Relaxed structures: R-3m Sb(0001) on P63/mmc Ti2AlN(0001)

4 cells of Sb(0001) on 9 of Ti2AlN(0001), with [2-1-10] along [11-20]; the film is strained by +3.1% and +3.1% in the plane and −4.2% along its normal. The learned potential PET-MAD placed the film on the substrate, for up to three pairs of terminations. DFT then relaxed up to 6 Å on each side of the interface, with the rest of the substrate held and the rest of the film rigid, and the same atoms of each slab alone.

The interface (Al18N18Sb32Ti36), relaxed in r2SCAN+rVV10:
104
Lattice="8.9254 0 0 -4.4627 7.7296 0 0 0 40.32" pbc="T T F"
Al 0.001 1.715 7.19
Al 2.976 1.715 7.19
Al 5.951 1.715 7.19
Al -1.486 4.291 7.19
Al 1.489 4.291 7.19
Al 4.464 4.291 7.19
Al -2.974 6.868 7.19
Al 0.001 6.868 7.19
Al 2.976 6.868 7.19
Ti 1.487 0.858 9.418
Ti 4.462 0.858 9.418
Ti 7.438 0.858 9.418
Ti 0 3.434 9.418
Ti 2.975 3.434 9.418
Ti 5.95 3.434 9.418
Ti -1.488 6.011 9.418
Ti 1.487 6.011 9.418
Ti 4.462 6.011 9.418
N -0.001 0.001 10.589
N 2.974 0.001 10.589
N 5.949 0.001 10.589
N -1.489 2.577 10.589
N 1.486 2.577 10.589
N 4.462 2.577 10.589
N -2.976 5.154 10.589
N -0.001 5.154 10.589
N 2.974 5.154 10.589
Ti -0.001 1.718 11.751
Ti 2.974 1.718 11.751
Ti 5.949 1.718 11.751
Ti -1.489 4.294 11.751
Ti 1.487 4.294 11.751
Ti 4.462 4.294 11.751
Ti -2.976 6.871 11.751
Ti -0.001 6.871 11.751
Ti 2.974 6.871 11.751
Al 1.488 0.859 13.957
Al 4.463 0.859 13.957
Al 7.438 0.859 13.957
Al 0 3.435 13.957
Al 2.975 3.435 13.957
Al 5.95 3.435 13.957
Al -1.488 6.012 13.957
Al 1.488 6.012 13.957
Al 4.463 6.012 13.957
Ti -0.001 1.724 16.187
Ti 2.976 1.709 16.199
Ti 5.959 1.705 16.205
Ti -1.467 4.289 16.204
Ti 1.472 4.287 16.201
Ti 4.471 4.284 16.175
Ti -2.968 6.878 16.19
Ti 0 6.878 16.208
Ti 2.972 6.885 16.193
N 8.918 0.005 17.337
N -2.971 5.148 17.334
N 2.986 5.143 17.32
N 2.981 0.005 17.4
N 5.946 0.007 17.395
N -1.467 2.57 17.364
N 1.476 2.583 17.354
N 4.467 2.563 17.35
N -0.001 5.16 17.384
Ti 1.455 0.876 18.508
Ti 4.461 0.871 18.55
Ti 2.993 3.439 18.485
Ti 5.947 3.437 18.477
Ti -1.512 6.008 18.514
Ti 1.517 5.998 18.48
Ti 4.468 5.984 18.47
Ti 7.452 0.862 18.558
Ti 0.008 3.447 18.622
Sb 2.008 2.496 20.809
Sb 7.011 2.712 20.835
Sb 4.435 4.322 20.823
Sb 0.113 6.428 20.782
Sb 4.667 7.328 20.773
Sb 6.769 0.325 22.429
Sb 0.059 4.044 22.527
Sb 2.316 0.261 22.67
Sb 0.09 1.468 24.344
Sb 4.565 1.532 24.491
Sb -2.119 5.37 24.456
Sb 2.323 5.38 24.494
Sb 2.289 2.831 25.953
Sb 6.752 2.831 25.953
Sb 0.058 6.696 25.953
Sb 4.521 6.696 25.953
Sb 2.29 0.255 28.113
Sb 6.753 0.255 28.113
Sb 0.059 4.12 28.113
Sb 4.522 4.12 28.113
Sb 0.058 1.542 29.546
Sb 4.52 1.542 29.546
Sb -2.174 5.406 29.546
Sb 2.289 5.406 29.546
Sb 2.288 2.833 31.81
Sb 6.751 2.833 31.81
Sb 0.057 6.697 31.81
Sb 4.52 6.697 31.81
Sb 2.289 0.255 33.251
Sb 6.752 0.255 33.251
Sb 0.058 4.12 33.251
Sb 4.52 4.12 33.251

The strained slab of R-3m Sb(0001) alone (Sb32), relaxed in r2SCAN+rVV10:
32
Lattice="8.9254 0 0 -4.4627 7.7296 0 0 0 25.6" pbc="T T F"
Sb 2.357 2.718 6.549
Sb 6.819 2.718 6.549
Sb 0.125 6.583 6.549
Sb 4.588 6.583 6.549
Sb 2.346 0.147 8.028
Sb 6.809 0.147 8.028
Sb 0.115 4.012 8.028
Sb 4.577 4.012 8.028
Sb 0.119 1.431 10.257
Sb 4.582 1.431 10.257
Sb -2.112 5.296 10.257
Sb 2.351 5.296 10.257
Sb 2.335 2.728 11.72
Sb 6.798 2.728 11.72
Sb 0.104 6.593 11.72
Sb 4.566 6.593 11.72
Sb 2.336 0.152 13.879
Sb 6.799 0.152 13.879
Sb 0.105 4.017 13.879
Sb 4.568 4.017 13.879
Sb 0.103 1.438 15.312
Sb 4.566 1.438 15.312
Sb -2.128 5.303 15.312
Sb 2.335 5.303 15.312
Sb 2.334 2.729 17.577
Sb 6.797 2.729 17.577
Sb 0.103 6.594 17.577
Sb 4.565 6.594 17.577
Sb 2.335 0.152 19.017
Sb 6.798 0.152 19.017
Sb 0.104 4.017 19.017
Sb 4.566 4.017 19.017
